Relaxed structures from a DFT study of the aqueous half-reaction [MoF3(OH)(H2O)2] + e⁻ ⇌ [MoF3(OH)(H2O)2]⁻

They can include metastable forms and fragments. Learned potentials proposed many of the starting structures.

A dissolved species (3 F, 5 H, 1 Mo and 3 O atoms, charge -1, quartet), relaxed in B3LYP-D4 in a continuum of water:
12
pbc="F F F"
Mo 0.302 -0.168 0.547
F 1.692 0.424 1.904
F -1.089 1.115 1.34
F 1.642 -1.4 -0.402
O 1.014 1.517 -0.796
O -1.214 -0.738 -1.005
O -0.34 -1.728 1.714
H -0.964 -1.44 2.396
H -1.911 -0.082 -1.169
H 0.362 2.212 -0.984
H -0.86 -0.963 -1.882
H 1.365 1.251 -1.662

A dissolved species (3 F, 5 H, 1 Mo and 3 O atoms, charge -1, quartet), relaxed in B3LYP-D4 in a continuum of water:
12
pbc="F F F"
Mo -0.451 0.334 -0.495
F -0.318 2.371 -0.13
F -2.473 0.43 -0.611
F -0.265 0.617 -2.495
O -0.418 -1.736 -0.664
O -0.631 0.036 1.712
O 1.777 0.251 -0.342
H -0.989 -2.09 -1.362
H -0.028 0.552 2.273
H -0.537 -0.886 2.005
H 2.182 0.765 0.376
H 2.15 -0.644 -0.266

A dissolved species (3 F, 5 H, 1 Mo and 3 O atoms, charge -1, quartet), relaxed in B3LYP-D4 in a continuum of water:
12
pbc="F F F"
Mo -0.45 0.265 -0.621
F -0.452 2.312 -0.3
F -2.471 0.24 -0.794
F -0.194 0.514 -2.617
O -0.285 -1.798 -0.822
O -0.699 0.005 1.582
O 1.774 0.313 -0.397
H -0.837 -2.294 -0.2
H -0.503 0.787 2.124
H -0.196 -0.724 1.981
H 2.131 0.928 0.265
H 2.182 -0.547 -0.202

A dissolved species (3 F, 5 H, 1 Mo and 3 O atoms, charge -1, quartet), relaxed in B3LYP-D4 in a continuum of water:
12
pbc="F F F"
Mo 0.527 -0.36 0.041
F -0.64 -1.349 1.41
F 1.387 -2.097 -0.562
F 1.547 0.719 -1.375
O 1.986 0.022 1.431
O -0.48 1.554 0.638
O -1.089 -0.712 -1.51
H -2.002 -0.725 -1.176
H 1.896 -0.525 2.226
H -1.242 1.457 1.233
H -1.098 -0.097 -2.262
H -0.793 2.113 -0.093

A dissolved species (3 F, 5 H, 1 Mo and 3 O atoms, charge -1, quartet), relaxed in B3LYP-D4 in a continuum of water:
12
pbc="F F F"
Mo 0.034 -0.45 -0.599
F -1.399 0.255 -1.923
F 1.384 -0.674 -2.098
F -0.611 -2.358 -0.809
O 1.412 -0.954 0.869
O 0.731 1.658 -0.35
O -1.468 -0.179 1.034
H -1.099 -0.167 1.934
H 1.319 1.809 0.409
H 1.706 -1.876 0.836
H -2.046 0.6 0.976
H 0.037 2.336 -0.28

A dissolved species (3 F, 5 H, 1 Mo and 3 O atoms, charge -1, quartet), relaxed in B3LYP-D4 in a continuum of water:
12
pbc="F F F"
Mo -0.104 -0.543 -0.595
F -1.392 0.465 -1.87
F 1.156 -0.967 -2.127
F -1.126 -2.278 -0.838
O 1.123 -1.436 0.826
O 1.003 1.374 -0.297
O -1.503 -0.02 1.071
H -1.893 0.869 1.039
H 1.276 1.567 0.615
H 2.03 -1.098 0.827
H -1.13 -0.111 1.964
H 0.56 2.178 -0.615

A dissolved species with 12 outer waters (3 F, 29 H, 1 Mo and 15 O atoms, charge -1, quartet), relaxed in B3LYP-D4 in a continuum of water:
48
pbc="F F F"
Mo 0.645 0.946 -0.43
F 1.994 1.888 0.786
F -0.669 2.552 -0.152
F 1.98 -0.576 -0.777
O 1.546 1.918 -2.232
O -0.736 -0.033 -1.798
O -0.201 -0.109 1.123
H -0.649 0.414 1.818
H -1.717 0.147 -1.761
H 1.096 2.783 -2.408
H -0.438 0.014 -2.737
H 1.37 1.346 -3.015
O 1.137 -2.639 -3.73
H 0.481 -3.173 -4.203
H 0.976 -2.821 -2.771
O -1.316 1.213 3.413
H -2.145 0.782 3.669
H -0.625 0.79 3.972
O -1.451 -2.3 0.341
H -1.027 -1.455 0.686
H -1.51 -2.885 1.111
O 0.71 0.026 -4.091
H 0.91 -0.946 -4.038
H 0.404 0.191 -4.995
O -3.365 0.369 -1.576
H -3.749 0.841 -2.33
H -3.406 1.011 -0.82
O 1.788 -4.004 1.419
H 1.113 -4.633 1.716
H 1.489 -3.717 0.522
O 1.636 -1.423 2.552
H 0.963 -0.966 1.969
H 1.654 -2.358 2.254
O -3.158 2.05 0.542
H -2.226 2.308 0.333
H -3.666 2.874 0.511
O 0.896 -2.944 -0.993
H -0.006 -2.786 -0.622
H 1.343 -2.063 -0.887
O 0.05 4.183 -2.14
H -0.653 4.261 -2.803
H -0.361 3.704 -1.381
O 2.094 2.35 3.425
H 2.029 2.141 2.464
H 1.703 1.578 3.882
O 0.878 0.068 4.64
H 1.182 -0.634 4.008
H 1.008 -0.283 5.533

A dissolved species with 12 outer waters (3 F, 29 H, 1 Mo and 15 O atoms, charge -1, quartet), relaxed in B3LYP-D4 in a continuum of water:
48
pbc="F F F"
Mo -0.822 -0.429 0.31
F 0.607 -0.437 1.825
F -1.971 0.856 1.41
F 0.325 -1.774 -0.803
O 0.335 1.176 -0.612
O -2.29 -0.257 -1.293
O -1.846 -2.059 1.079
H -2.591 -1.816 1.648
H -2.445 0.689 -1.589
H 0.349 2.098 -0.253
H -2.005 -0.746 -2.099
H 0.374 1.2 -1.603
O -2.341 3.296 0.466
H -1.411 3.604 0.513
H -2.286 2.397 0.876
O 3.192 -0.434 0.884
H 3.102 -0.488 -0.094
H 2.268 -0.479 1.212
O 2.615 -0.857 -1.833
H 2.326 -0.092 -2.357
H 1.771 -1.234 -1.491
O 1.105 -2.52 3.522
H 0.548 -3.201 3.083
H 0.953 -1.726 2.968
O 0.422 3.55 0.672
H 1.107 4.191 0.429
H 0.746 3.094 1.498
O -0.568 -4.185 2.026
H -1.214 -4.711 2.52
H -1.084 -3.399 1.675
O -2.689 -3.563 -1.02
H -2.4 -3.001 -0.252
H -2.375 -3.079 -1.798
O -2.689 2.272 -2.017
H -2.548 2.739 -1.149
H -1.94 2.54 -2.572
O 1.257 2.073 2.765
H 2.232 2.065 2.61
H 0.969 1.177 2.483
O 3.927 1.921 2.015
H 3.752 1.057 1.558
H 4.572 1.714 2.708
O -0.81 -1.555 -3.179
H -0.852 -2.302 -3.794
H -0.305 -1.86 -2.388
O 0.519 0.895 -3.284
H 0.021 0.055 -3.418
H 0.086 1.547 -3.856
